Relaxed structures from a DFT study of Tc on Si's site in Si (Fd-3m)

They can include metastable forms, forms that only their symmetry keeps from distorting, and reference structures, such as a clean host or a free molecule. Many lattices were held, and may come from another functional. Learned potentials proposed many of the starting structures, and made any amorphous part.

A supercell with the defect (215 Si and 1 Tc atoms, net moment 1 μB), relaxed in HSE06:
216
Lattice="16.3327 0 0 0 0 16.3327 0 -16.3327 0" pbc="T T T"
Si 0.679 -15.653 0.68
Si 6.126 -15.651 0.681
Si 11.567 -15.652 0.682
Si 3.401 -12.931 0.679
Si 8.848 -12.93 0.682
Si 14.29 -12.93 0.681
Si 0.681 -10.208 0.681
Si 6.124 -10.208 0.681
Si 11.57 -10.208 0.681
Si 3.402 -7.486 0.681
Si 8.847 -7.486 0.681
Si 14.291 -7.485 0.68
Si 0.68 -4.764 0.681
Si 6.124 -4.764 0.681
Si 11.57 -4.763 0.678
Si 3.403 -2.042 0.681
Si 8.846 -2.042 0.68
Si 14.291 -2.041 0.681
Si 4.764 -14.291 2.04
Si 10.208 -14.291 2.043
Si 15.651 -14.291 2.042
Si 2.041 -11.569 2.041
Si 7.486 -11.569 2.042
Si 12.93 -11.569 2.043
Si 4.763 -8.847 2.042
Si 10.208 -8.847 2.042
Si 15.652 -8.847 2.041
Si 2.041 -6.125 2.042
Si 7.485 -6.125 2.042
Si 12.931 -6.125 2.041
Si 4.763 -3.403 2.043
Si 10.208 -3.402 2.04
Si 15.652 -3.403 2.041
Si 2.042 -0.681 2.041
Si 7.487 -0.681 2.041
Si 12.93 -0.681 2.042
Si 3.404 -15.652 3.401
Si 8.845 -15.651 3.402
Si 14.291 -15.653 3.403
Si 0.681 -12.931 3.403
Si 6.124 -12.93 3.402
Si 11.57 -12.931 3.405
Si 3.402 -10.208 3.403
Si 8.847 -10.208 3.403
Si 14.291 -10.209 3.403
Si 0.681 -7.486 3.403
Si 6.124 -7.486 3.403
Si 11.569 -7.486 3.402
Si 3.401 -4.763 3.404
Si 8.848 -4.765 3.401
Si 14.29 -4.764 3.402
Si 0.68 -2.042 3.403
Si 6.127 -2.043 3.401
Si 11.568 -2.042 3.401
Si 2.043 -14.292 4.763
Si 7.485 -14.291 4.763
Si 12.931 -14.294 4.767
Si 4.763 -11.569 4.764
Si 10.208 -11.57 4.764
Si 15.654 -11.57 4.765
Si 2.041 -8.847 4.764
Si 7.486 -8.847 4.764
Si 12.93 -8.848 4.764
Si 4.763 -6.125 4.764
Si 10.209 -6.125 4.764
Si 15.65 -6.125 4.763
Si 2.041 -3.401 4.766
Si 7.486 -3.403 4.762
Si 12.928 -3.403 4.762
Si 4.768 -0.679 4.76
Si 10.205 -0.683 4.761
Si 15.653 -0.68 4.764
Si 0.686 -15.657 6.123
Si 6.125 -15.651 6.124
Si 11.562 -15.652 6.122
Si 3.403 -12.931 6.126
Si 8.845 -12.929 6.124
Si 14.292 -12.933 6.127
Si 0.681 -10.208 6.126
Si 6.124 -10.208 6.124
Si 11.57 -10.21 6.125
Si 3.402 -7.485 6.125
Si 8.848 -7.487 6.124
Si 14.29 -7.486 6.125
Si 0.68 -4.763 6.125
Si 6.126 -4.765 6.124
Si 11.569 -4.763 6.126
Si 3.41 -2.042 6.12
Si 8.846 -2.043 6.124
Si 14.285 -2.038 6.12
Si 4.764 -14.292 7.486
Si 10.205 -14.291 7.485
Si 15.671 -14.29 7.485
Si 2.043 -11.568 7.487
Si 7.484 -11.568 7.485
Si 12.931 -11.572 7.488
Si 4.763 -8.846 7.485
Si 10.208 -8.848 7.486
Si 15.652 -8.847 7.486
Si 2.041 -6.123 7.487
Si 7.487 -6.126 7.485
Si 12.928 -6.127 7.487
Si 4.766 -3.402 7.485
Si 10.207 -3.404 7.486
Si 15.629 -3.408 7.481
Si 2.05 -0.678 7.482
Si 7.486 -0.681 7.485
Si 12.921 -0.687 7.483
Si 3.405 -15.652 8.848
Si 8.845 -15.653 8.847
Si 14.285 -15.643 8.836
Si 6.125 -12.93 8.846
Si 11.561 -12.926 8.846
Si 3.404 -10.207 8.847
Si 8.844 -10.207 8.846
Si 14.291 -10.208 8.848
Si 0.68 -7.486 8.848
Si 6.126 -7.487 8.846
Si 11.567 -7.487 8.848
Si 3.41 -4.768 8.846
Si 8.846 -4.765 8.847
Si 0.683 -2.057 8.829
Si 6.126 -2.042 8.848
Si 11.565 -2.044 8.848
Si 0.687 -12.928 8.852
Si 14.284 -4.767 8.851
Si 2.051 -14.286 10.208
Si 7.485 -14.29 10.208
Si 12.922 -14.288 10.211
Si 4.768 -11.565 10.206
Si 10.204 -11.565 10.21
Si 15.653 -11.569 10.208
Si 2.042 -8.847 10.208
Si 7.487 -8.846 10.209
Si 12.93 -8.847 10.208
Si 4.768 -6.128 10.21
Si 10.205 -6.127 10.207
Si 15.652 -6.124 10.208
Si 2.048 -3.406 10.21
Si 7.486 -3.404 10.208
Si 12.925 -3.404 10.208
Si 4.765 -0.68 10.208
Si 10.207 -0.681 10.208
Tc 15.667 -0.671 10.203
Si 6.126 -15.652 11.57
Si 11.565 -15.652 11.57
Si 0.684 -15.636 11.586
Si 3.412 -12.924 11.57
Si 8.846 -12.93 11.57
Si 14.285 -12.925 11.565
Si 0.68 -10.208 11.569
Si 6.127 -10.206 11.569
Si 11.568 -10.206 11.57
Si 3.403 -7.487 11.57
Si 8.846 -7.486 11.57
Si 14.291 -7.486 11.569
Si 0.685 -4.767 11.566
Si 6.125 -4.764 11.57
Si 11.563 -4.767 11.569
Si 3.406 -2.042 11.568
Si 8.846 -2.042 11.569
Si 14.296 -2.044 11.572
Si 4.766 -14.29 12.93
Si 10.207 -14.291 12.931
Si 15.63 -14.286 12.934
Si 2.041 -11.571 12.928
Si 7.486 -11.567 12.931
Si 12.928 -11.567 12.93
Si 4.764 -8.848 12.93
Si 10.208 -8.845 12.93
Si 15.652 -8.847 12.93
Si 2.042 -6.126 12.931
Si 7.486 -6.125 12.93
Si 12.93 -6.122 12.928
Si 4.764 -3.403 12.93
Si 10.206 -3.403 12.93
Si 15.67 -3.403 12.93
Si 2.048 -0.685 12.933
Si 7.486 -0.681 12.931
Si 12.925 -0.678 12.93
Si 3.409 -15.651 14.294
Si 8.846 -15.652 14.292
Si 14.284 -15.656 14.294
Si 0.68 -12.93 14.29
Si 6.126 -12.929 14.292
Si 11.569 -12.931 14.291
Si 3.401 -10.209 14.291
Si 8.848 -10.207 14.292
Si 14.29 -10.207 14.291
Si 0.68 -7.486 14.291
Si 6.124 -7.486 14.292
Si 11.57 -7.484 14.291
Si 3.402 -4.763 14.291
Si 8.846 -4.764 14.292
Si 14.292 -4.762 14.288
Si 0.685 -2.039 14.294
Si 6.125 -2.043 14.291
Si 11.563 -2.042 14.293
Si 2.041 -14.293 15.65
Si 12.931 -3.4 15.649
Si 7.487 -14.291 15.653
Si 12.928 -14.292 15.655
Si 4.763 -11.569 15.652
Si 10.209 -11.569 15.652
Si 15.649 -11.569 15.652
Si 2.041 -8.847 15.652
Si 7.486 -8.847 15.652
Si 12.93 -8.846 15.652
Si 4.763 -6.124 15.652
Si 10.208 -6.124 15.652
Si 15.653 -6.123 15.651
Si 2.042 -3.403 15.654
Si 7.485 -3.403 15.653
Si 4.767 -0.683 15.654
Si 10.206 -0.679 15.654
Si 15.652 -0.681 15.652
